Relaxed structures: Fm-3m Cu(111) on P63/mmc MoS2(0001)

7 cells of Cu(111) on 4 of MoS2(0001), with [3-1-2] along [11-20]; the film is strained by −4.9% and −4.9% in the plane and +2.9% along its normal. The learned potential PET-MAD placed the film on the substrate, for up to three pairs of terminations. DFT then relaxed up to 6 Å on each side of the interface, with the rest of the substrate held and the rest of the film rigid, and the same atoms of each slab alone.

The interface (Cu42Mo16S32), relaxed in r2SCAN+rVV10:
90
Lattice="6.3495 0 0 -3.1748 5.4989 0 0 0 48" pbc="T T F"
S 1.586 0.918 6.854
S 4.761 0.918 6.854
S -0.001 3.667 6.854
S 3.174 3.667 6.854
Mo -0.002 1.833 8.41
Mo 3.173 1.833 8.41
Mo -1.59 4.583 8.41
Mo 1.585 4.583 8.41
S 1.585 0.918 9.965
S 4.76 0.918 9.965
S -0.002 3.668 9.965
S 3.173 3.668 9.965
S 0 1.833 13.015
S 3.175 1.833 13.015
S -1.587 4.582 13.015
S 1.587 4.582 13.015
Mo 1.587 0.916 14.571
Mo 4.762 0.916 14.571
Mo 0 3.666 14.571
Mo 3.175 3.666 14.571
S 0 1.833 16.127
S 3.175 1.833 16.127
S -1.587 4.582 16.127
S 1.587 4.582 16.127
S 1.587 0.916 19.216
S 4.762 0.916 19.216
S 0 3.666 19.216
S 3.175 3.666 19.216
Mo 0 1.833 20.772
Mo 3.175 1.833 20.772
Mo -1.587 4.582 20.772
Mo 1.587 4.582 20.772
S 1.587 0.916 22.328
S 4.762 0.916 22.328
S 0 3.666 22.328
S 3.175 3.666 22.328
S 0.005 1.835 25.394
S 3.172 1.839 25.402
S -1.599 4.584 25.394
S 1.586 4.599 25.394
Mo -0.003 3.674 26.938
Mo 1.588 0.914 26.955
Mo 4.764 0.932 26.955
Mo 3.162 3.672 26.956
S 3.172 1.837 28.539
S 0.021 1.856 28.526
S -1.59 4.561 28.523
S 1.559 4.604 28.526
Cu 0.427 2.415 30.844
Cu -1.377 4.042 30.832
Cu 0.93 4.785 30.843
Cu -0.007 0.085 31.025
Cu 2.282 0.878 30.965
Cu 4.515 1.667 30.965
Cu 2.711 3.213 30.99
Cu 4.967 0.34 33.042
Cu 0.901 1.137 33.046
Cu -0.918 2.705 32.996
Cu 1.34 3.482 33.009
Cu -0.461 5.051 32.998
Cu 3.164 1.914 33.087
Cu 3.624 4.265 33.051
Cu -0.482 1.392 35.139
Cu -0.029 3.747 35.128
Cu 2.239 4.531 35.142
Cu -1.84 5.319 35.143
Cu 3.597 0.6 35.154
Cu 1.784 2.181 35.157
Cu 4.06 2.961 35.157
Cu -0.026 0.102 37.272
Cu 2.242 0.888 37.272
Cu 4.51 1.674 37.272
Cu 0.428 2.459 37.272
Cu 2.696 3.245 37.272
Cu -1.386 4.03 37.272
Cu 0.881 4.816 37.272
Cu 4.969 0.357 39.366
Cu 0.887 1.143 39.366
Cu 3.154 1.928 39.366
Cu -0.927 2.714 39.366
Cu 1.34 3.499 39.366
Cu 3.608 4.285 39.366
Cu -0.474 5.07 39.366
Cu 3.609 0.62 41.469
Cu -0.473 1.405 41.469
Cu 1.794 2.191 41.469
Cu 4.062 2.976 41.469
Cu -0.02 3.762 41.469
Cu 2.248 4.547 41.469
Cu -1.834 5.333 41.469

The strained slab of Fm-3m Cu(111) alone (Cu42), relaxed in r2SCAN+rVV10:
42
Lattice="6.3495 0 0 -3.1748 5.4989 0 0 0 24" pbc="T T F"
Cu -0.011 0.079 6.691
Cu 2.257 0.865 6.691
Cu 4.525 1.65 6.691
Cu 0.443 2.436 6.691
Cu 2.711 3.221 6.691
Cu -1.371 4.007 6.691
Cu 0.896 4.792 6.691
Cu 4.975 0.341 8.81
Cu 0.893 1.127 8.81
Cu 3.16 1.912 8.81
Cu -0.921 2.698 8.81
Cu 1.346 3.483 8.81
Cu 3.614 4.269 8.81
Cu -0.468 5.054 8.81
Cu 3.607 0.603 10.924
Cu -0.475 1.388 10.924
Cu 1.793 2.174 10.924
Cu 4.06 2.959 10.924
Cu -0.022 3.745 10.924
Cu 2.246 4.53 10.924
Cu -1.836 5.316 10.924
Cu -0.015 0.091 13.045
Cu 2.253 0.876 13.045
Cu 4.521 1.662 13.045
Cu 0.439 2.447 13.045
Cu 2.706 3.233 13.045
Cu -1.375 4.019 13.045
Cu 0.892 4.804 13.045
Cu 4.979 0.345 15.14
Cu 0.898 1.131 15.14
Cu 3.165 1.916 15.14
Cu -0.917 2.702 15.14
Cu 1.351 3.488 15.14
Cu 3.619 4.273 15.14
Cu -0.463 5.059 15.14
Cu 3.619 0.608 17.243
Cu -0.462 1.393 17.243
Cu 1.805 2.179 17.243
Cu 4.073 2.965 17.243
Cu -0.009 3.75 17.243
Cu 2.259 4.536 17.243
Cu -1.823 5.321 17.243
